Relaxed structures from a DFT study of the gas-phase oxidative addition Ir(acac)(CO) + H2 → IrH2(acac)(CO); acac: acetylacetonate

They can include metastable forms and fragments. Learned potentials proposed many of the starting structures.

A free molecule (6 C, 9 H, 1 Ir and 3 O atoms, singlet), relaxed in ωB97X-D3(BJ):
19
pbc="F F F"
Ir 1.202 1.157 1.336
C -2.915 0.143 0.363
H -3.399 -0.488 -0.393
H -3.272 1.18 0.262
H -3.199 -0.203 1.368
C -1.412 0.13 0.249
O -0.811 0.859 1.102
C -0.795 -0.651 -0.746
H -1.444 -1.225 -1.407
C 0.587 -0.747 -0.95
C 1.123 -1.624 -2.053
H 1.793 -2.379 -1.614
H 1.73 -1.008 -2.734
H 0.326 -2.123 -2.619
O 1.487 -0.143 -0.268
C 2.987 1.473 1.605
O 4.1 1.683 1.787
H 0.924 2.595 1.852
H 0.987 1.37 2.859

The reactants' complex (6 C, 9 H, 1 Ir and 3 O atoms, singlet), relaxed in ωB97X-D3(BJ):
19
pbc="F F F"
Ir -0.254 2.225 -0.645
C 1.95 -1.269 -1.839
H 1.856 -2.33 -1.574
H 2.957 -0.914 -1.57
H 1.839 -1.15 -2.927
C 0.928 -0.411 -1.142
O 0.968 0.83 -1.432
C 0.016 -0.986 -0.241
H 0.086 -2.062 -0.08
C -0.977 -0.308 0.48
C -1.869 -1.069 1.427
H -1.7 -0.7 2.451
H -2.921 -0.871 1.175
H -1.679 -2.149 1.395
O -1.242 0.948 0.452
C -1.295 3.593 -0.007
O -1.949 4.452 0.392
H 1.46 1.349 1.635
H 1.825 0.823 2.049
